Relaxed structures: Pbcn Mo2C(010) on P-3m1 MgO2H2(0001)

2 cells of Mo2C(010) on 6 of MgO2H2(0001), with [001] along [1-100]; the film is strained by +3.8% and −0.9% in the plane and −1.2% along its normal. The learned potential PET-MAD placed the film on the substrate, for up to three pairs of terminations. DFT then relaxed up to 6 Å on each side of the interface, with the rest of the substrate held and the rest of the film rigid, and the same atoms of each slab alone.

The interface (16 C, 48 H, 24 Mg, 32 Mo and 48 O atoms), relaxed in r2SCAN+rVV10:
168
Lattice="0 5.4035 0 -9.3592 0 0 0 0 43.2" pbc="T T F"
H -7.788 0.891 6.725
H -4.668 0.891 6.725
H -1.549 0.891 6.725
H -9.348 3.593 6.725
H -6.228 3.593 6.725
H -3.109 3.593 6.725
O -7.794 0.896 7.68
O -4.675 0.896 7.68
O -1.555 0.896 7.68
O -9.354 3.598 7.68
O -6.234 3.598 7.68
O -3.115 3.598 7.68
Mg -7.795 2.698 8.704
Mg -4.675 2.698 8.704
Mg -1.555 2.698 8.704
Mg -9.355 5.399 8.704
Mg -6.235 5.399 8.704
Mg -3.115 5.399 8.704
O -9.353 1.796 9.75
O -6.233 1.796 9.75
O -3.113 1.796 9.75
O -7.793 4.498 9.75
O -4.673 4.498 9.75
O -1.553 4.498 9.75
H -9.357 1.798 10.709
H -6.237 1.798 10.709
H -3.118 1.798 10.709
H -7.797 4.5 10.709
H -4.678 4.5 10.709
H -1.558 4.5 10.709
H -7.799 0.901 11.33
H -4.68 0.901 11.33
H -1.56 0.901 11.33
H -6.239 3.602 11.33
H -3.12 3.602 11.33
H 0 3.602 11.33
O -7.799 0.901 12.295
O -4.68 0.901 12.295
O -1.56 0.901 12.295
O -6.239 3.602 12.295
O -3.12 3.602 12.295
O 0 3.602 12.295
Mg -6.239 0 13.332
Mg -3.12 0 13.332
Mg 0 0 13.332
Mg -7.799 2.702 13.332
Mg -4.68 2.702 13.332
Mg -1.56 2.702 13.332
O -6.239 1.801 14.37
O -3.12 1.801 14.37
O 0 1.801 14.37
O -7.799 4.503 14.37
O -4.68 4.503 14.37
O -1.56 4.503 14.37
H -6.239 1.801 15.335
H -3.12 1.801 15.335
H 0 1.801 15.335
H -7.799 4.503 15.335
H -4.68 4.503 15.335
H -1.56 4.503 15.335
H -7.799 0.901 15.904
H -4.68 0.901 15.904
H -1.56 0.901 15.904
H -6.239 3.602 15.904
H -3.12 3.602 15.904
H 0 3.602 15.904
O -7.799 0.901 16.868
O -4.68 0.901 16.868
O -1.56 0.901 16.868
O -6.239 3.602 16.868
O -3.12 3.602 16.868
O 0 3.602 16.868
Mg -6.239 0 17.906
Mg -3.12 0 17.906
Mg 0 0 17.906
Mg -7.799 2.702 17.906
Mg -4.68 2.702 17.906
Mg -1.56 2.702 17.906
O -6.239 1.801 18.944
O -3.12 1.801 18.944
O 0 1.801 18.944
O -7.799 4.503 18.944
O -4.68 4.503 18.944
O -1.56 4.503 18.944
H -9.287 1.764 19.902
H -3.13 1.751 19.903
H -6.22 1.877 19.902
H -7.86 4.503 19.903
H -4.683 4.496 19.905
H -1.601 4.503 19.904
H -7.67 0.91 20.441
H -4.681 0.946 20.515
H -0.124 3.566 20.549
H -6.291 3.656 20.495
H -1.589 0.858 20.564
H -3.095 3.473 20.595
O -7.772 0.919 21.396
O -1.59 0.845 21.526
O -4.651 0.93 21.476
O -6.25 3.613 21.454
O -0.055 3.61 21.507
O -3.101 3.543 21.554
Mg -9.281 0.027 22.423
Mg -4.731 2.703 22.543
Mg -6.249 5.4 22.533
Mg -3.166 5.393 22.494
Mg -7.793 2.699 22.553
Mg -1.539 2.675 22.585
O -6.233 1.783 23.512
O -0.001 1.756 23.477
O -7.838 4.514 23.5
O -4.663 4.476 23.5
O -3.015 1.721 23.815
O -1.803 4.351 23.894
H -2.655 3.975 24.202
H -2.333 1.236 24.324
H -0.046 1.439 24.411
H -4.667 4.806 24.428
H -6.156 1.752 24.481
H -8.002 4.562 24.459
C -4.854 0.398 25.995
C -0.075 0.537 25.984
Mo -3.621 2.012 26.144
Mo -1.312 4.336 26.122
Mo -8.227 2.143 26.325
Mo -6.066 4.193 26.312
Mo -1.431 1.42 27.39
C -4.741 3.118 27.422
C -0.21 3.221 27.417
Mo -3.509 4.905 27.392
Mo -8.251 4.956 27.447
Mo -6.048 1.375 27.452
C -7.153 0.465 29.001
C -2.471 0.467 28.973
Mo -8.416 2.285 29.032
Mo -5.89 4.052 29.034
Mo -3.708 2.265 29.054
Mo -1.231 4.074 29.057
Mo -5.962 1.393 30.456
Mo -1.276 1.392 30.452
C -7.152 3.167 30.461
C -2.47 3.169 30.478
Mo -8.343 4.939 30.457
Mo -3.67 4.941 30.45
C -4.811 0.467 31.988
C -0.132 0.467 31.988
Mo -8.29 2.227 32.014
Mo -3.611 2.227 32.014
Mo -6.011 4.109 32.014
Mo -1.331 4.109 32.014
Mo -6.016 1.371 33.443
Mo -1.336 1.371 33.443
C -4.812 3.167 33.438
C -0.132 3.167 33.438
Mo -8.288 4.961 33.443
Mo -3.608 4.961 33.443
C -7.154 0.464 35.032
C -2.475 0.464 35.032
Mo -8.419 2.229 35.009
Mo -3.739 2.229 35.009
Mo -5.887 4.106 35.008
Mo -1.208 4.106 35.008
Mo -5.927 1.577 36.201
Mo -1.247 1.577 36.201
Mo -8.38 4.752 36.201
Mo -3.7 4.752 36.201
C -7.147 3.167 36.504
C -2.468 3.167 36.504

The strained slab of Pbcn Mo2C(010) alone (16 C and 32 Mo atoms), relaxed in r2SCAN+rVV10:
48
Lattice="0 5.4035 0 -9.3592 0 0 0 0 24" pbc="T T F"
C -4.817 0.454 6.739
C -0.137 0.454 6.739
Mo -8.255 2.049 7.019
Mo -3.576 2.049 7.019
Mo -6.058 4.263 7.018
Mo -1.379 4.263 7.018
Mo -6.085 1.386 8.194
Mo -1.405 1.386 8.194
C -4.817 3.156 8.172
C -0.138 3.156 8.172
Mo -8.229 4.926 8.193
Mo -3.549 4.926 8.194
C -7.157 0.454 9.755
C -2.477 0.454 9.755
Mo -8.406 2.275 9.8
Mo -3.726 2.275 9.8
Mo -5.908 4.037 9.8
Mo -1.229 4.037 9.8
Mo -5.963 1.379 11.217
Mo -1.283 1.379 11.217
C -7.157 3.156 11.233
C -2.477 3.156 11.233
Mo -8.351 4.934 11.217
Mo -3.671 4.934 11.217
C -4.817 0.455 12.75
C -0.138 0.455 12.75
Mo -8.296 2.215 12.775
Mo -3.616 2.215 12.775
Mo -6.017 4.097 12.776
Mo -1.337 4.097 12.776
Mo -6.022 1.359 14.204
Mo -1.342 1.359 14.204
C -4.818 3.154 14.199
C -0.138 3.154 14.199
Mo -8.294 4.949 14.204
Mo -3.614 4.949 14.204
C -7.16 0.452 15.794
C -2.481 0.452 15.794
Mo -8.425 2.217 15.77
Mo -3.745 2.217 15.77
Mo -5.893 4.094 15.77
Mo -1.214 4.094 15.77
Mo -5.933 1.565 16.962
Mo -1.253 1.565 16.962
Mo -8.386 4.739 16.962
Mo -3.706 4.739 16.962
C -7.153 3.155 17.265
C -2.474 3.155 17.265

The interface (16 C, 48 H, 24 Mg, 32 Mo and 48 O atoms), relaxed in r2SCAN+rVV10:
168
Lattice="0 5.4035 0 -9.3592 0 0 0 0 43.2" pbc="T T F"
H -7.788 0.891 6.763
H -4.668 0.891 6.763
H -1.549 0.891 6.763
H -9.348 3.593 6.763
H -6.228 3.593 6.763
H -3.109 3.593 6.763
O -7.794 0.896 7.718
O -4.675 0.896 7.718
O -1.555 0.896 7.718
O -9.354 3.598 7.718
O -6.234 3.598 7.718
O -3.115 3.598 7.718
Mg -7.795 2.698 8.742
Mg -4.675 2.698 8.742
Mg -1.555 2.698 8.742
Mg -9.355 5.399 8.742
Mg -6.235 5.399 8.742
Mg -3.115 5.399 8.742
O -9.353 1.796 9.788
O -6.233 1.796 9.788
O -3.113 1.796 9.788
O -7.793 4.498 9.788
O -4.673 4.498 9.788
O -1.553 4.498 9.788
H -9.357 1.798 10.747
H -6.237 1.798 10.747
H -3.118 1.798 10.747
H -7.797 4.5 10.747
H -4.678 4.5 10.747
H -1.558 4.5 10.747
H -7.799 0.901 11.368
H -4.68 0.901 11.368
H -1.56 0.901 11.368
H -6.239 3.602 11.368
H -3.12 3.602 11.368
H 0 3.602 11.368
O -7.799 0.901 12.333
O -4.68 0.901 12.333
O -1.56 0.901 12.333
O -6.239 3.602 12.333
O -3.12 3.602 12.333
O 0 3.602 12.333
Mg -6.239 0 13.371
Mg -3.12 0 13.371
Mg 0 0 13.371
Mg -7.799 2.702 13.371
Mg -4.68 2.702 13.371
Mg -1.56 2.702 13.371
O -6.239 1.801 14.408
O -3.12 1.801 14.408
O 0 1.801 14.408
O -7.799 4.503 14.408
O -4.68 4.503 14.408
O -1.56 4.503 14.408
H -6.239 1.801 15.373
H -3.12 1.801 15.373
H 0 1.801 15.373
H -7.799 4.503 15.373
H -4.68 4.503 15.373
H -1.56 4.503 15.373
H -7.799 0.901 15.942
H -4.68 0.901 15.942
H -1.56 0.901 15.942
H -6.239 3.602 15.942
H -3.12 3.602 15.942
H 0 3.602 15.942
O -7.799 0.901 16.906
O -4.68 0.901 16.906
O -1.56 0.901 16.906
O -6.239 3.602 16.906
O -3.12 3.602 16.906
O 0 3.602 16.906
Mg -6.239 0 17.944
Mg -3.12 0 17.944
Mg 0 0 17.944
Mg -7.799 2.702 17.944
Mg -4.68 2.702 17.944
Mg -1.56 2.702 17.944
O -6.239 1.801 18.982
O -3.12 1.801 18.982
O 0 1.801 18.982
O -7.799 4.503 18.982
O -4.68 4.503 18.982
O -1.56 4.503 18.982
H -9.283 1.796 19.94
H -3.146 1.775 19.943
H -6.253 1.857 19.941
H -7.865 4.396 19.935
H -4.606 4.5 19.94
H -1.611 4.591 19.938
H -3.107 3.615 20.525
H -0.13 3.621 20.498
H -7.72 0.732 20.583
H -4.766 0.848 20.589
H -1.497 0.989 20.553
H -6.178 3.712 20.565
O -9.355 3.607 21.45
O -7.774 0.856 21.536
O -4.705 0.883 21.548
O -1.531 0.925 21.511
O -6.234 3.61 21.52
O -3.137 3.643 21.484
Mg -7.829 2.686 22.389
Mg -4.647 2.71 22.531
Mg -6.229 0.005 22.633
Mg -3.105 0.015 22.581
Mg -1.56 2.719 22.554
Mg -0.005 5.398 22.577
O -3.119 1.814 23.51
O -1.537 4.509 23.512
O -9.323 1.819 23.605
O -7.818 4.485 23.648
O -6.183 1.845 23.67
O -4.67 4.481 23.688
H -6.471 2.52 24.342
H -7.585 3.84 24.374
H -8.9 1.889 24.479
H -3.179 2.023 24.456
H -1.49 4.318 24.463
H -5.091 4.339 24.555
Mo -6.132 1.305 26.047
C -7.018 3.177 26.002
C -2.331 3.162 26.014
Mo -1.42 1.348 26.122
Mo -3.254 4.971 26.13
Mo -7.903 5.051 26.063
C -9.325 0.451 27.416
C -4.717 0.491 27.408
Mo -8.091 2.193 27.594
Mo -3.441 2.187 27.595
Mo -1.229 4.145 27.596
Mo -5.938 4.15 27.597
Mo -5.886 1.422 28.98
Mo -1.191 1.407 28.955
C -9.352 3.162 28.999
C -4.677 3.177 28.997
Mo -8.145 4.918 28.981
Mo -3.48 4.932 28.952
C -7.014 0.467 30.531
C -2.336 0.467 30.513
Mo -8.201 2.246 30.516
Mo -3.519 2.24 30.51
Mo -5.829 4.09 30.516
Mo -1.154 4.096 30.511
Mo -5.826 1.406 31.988
Mo -1.147 1.406 31.988
C -7.016 3.169 31.994
C -2.337 3.169 31.994
Mo -8.205 4.933 31.987
Mo -3.526 4.933 31.987
C -9.357 0.464 33.48
C -4.677 0.464 33.48
Mo -8.167 2.23 33.511
Mo -3.488 2.23 33.511
Mo -5.869 4.104 33.515
Mo -1.189 4.104 33.515
Mo -5.859 1.408 34.956
Mo -1.18 1.408 34.956
C -9.357 3.165 35.023
C -4.678 3.165 35.023
Mo -8.169 4.918 34.951
Mo -3.49 4.918 34.951
Mo -7.967 2.225 36.304
Mo -3.288 2.225 36.304
Mo -6.074 4.102 36.303
Mo -1.395 4.102 36.303
C -7.019 0.463 36.516
C -2.339 0.463 36.516

The strained slab of Pbcn Mo2C(010) alone (16 C and 32 Mo atoms), relaxed in r2SCAN+rVV10:
48
Lattice="0 5.4035 0 -9.3592 0 0 0 0 24" pbc="T T F"
C -7.011 3.173 6.708
C -2.331 3.174 6.708
Mo -6.124 1.371 6.858
Mo -1.445 1.372 6.858
Mo -7.896 4.975 6.858
Mo -3.217 4.975 6.858
C -9.351 0.471 8.149
C -4.671 0.471 8.15
Mo -8.12 2.194 8.323
Mo -3.441 2.195 8.323
Mo -5.901 4.152 8.323
Mo -1.222 4.152 8.323
Mo -5.869 1.413 9.718
Mo -1.189 1.413 9.718
C -9.35 3.173 9.738
C -4.671 3.173 9.738
Mo -8.152 4.934 9.718
Mo -3.473 4.934 9.718
C -7.01 0.471 11.261
C -2.33 0.471 11.261
Mo -8.198 2.249 11.255
Mo -3.518 2.249 11.255
Mo -5.824 4.096 11.256
Mo -1.145 4.096 11.256
Mo -5.821 1.41 12.729
Mo -1.142 1.41 12.729
C -7.011 3.173 12.734
C -2.332 3.173 12.734
Mo -8.2 4.937 12.727
Mo -3.521 4.937 12.727
C -9.352 0.468 14.22
C -4.672 0.468 14.22
Mo -8.162 2.234 14.252
Mo -3.483 2.234 14.252
Mo -5.864 4.108 14.255
Mo -1.184 4.108 14.255
Mo -5.854 1.412 15.697
Mo -1.175 1.412 15.697
Mo -8.164 4.922 15.691
Mo -3.485 4.922 15.691
C -9.352 3.169 15.763
C -4.673 3.169 15.763
Mo -7.962 2.229 17.044
Mo -3.283 2.229 17.044
Mo -6.069 4.106 17.043
Mo -1.39 4.106 17.043
C -7.014 0.467 17.256
C -2.334 0.467 17.256
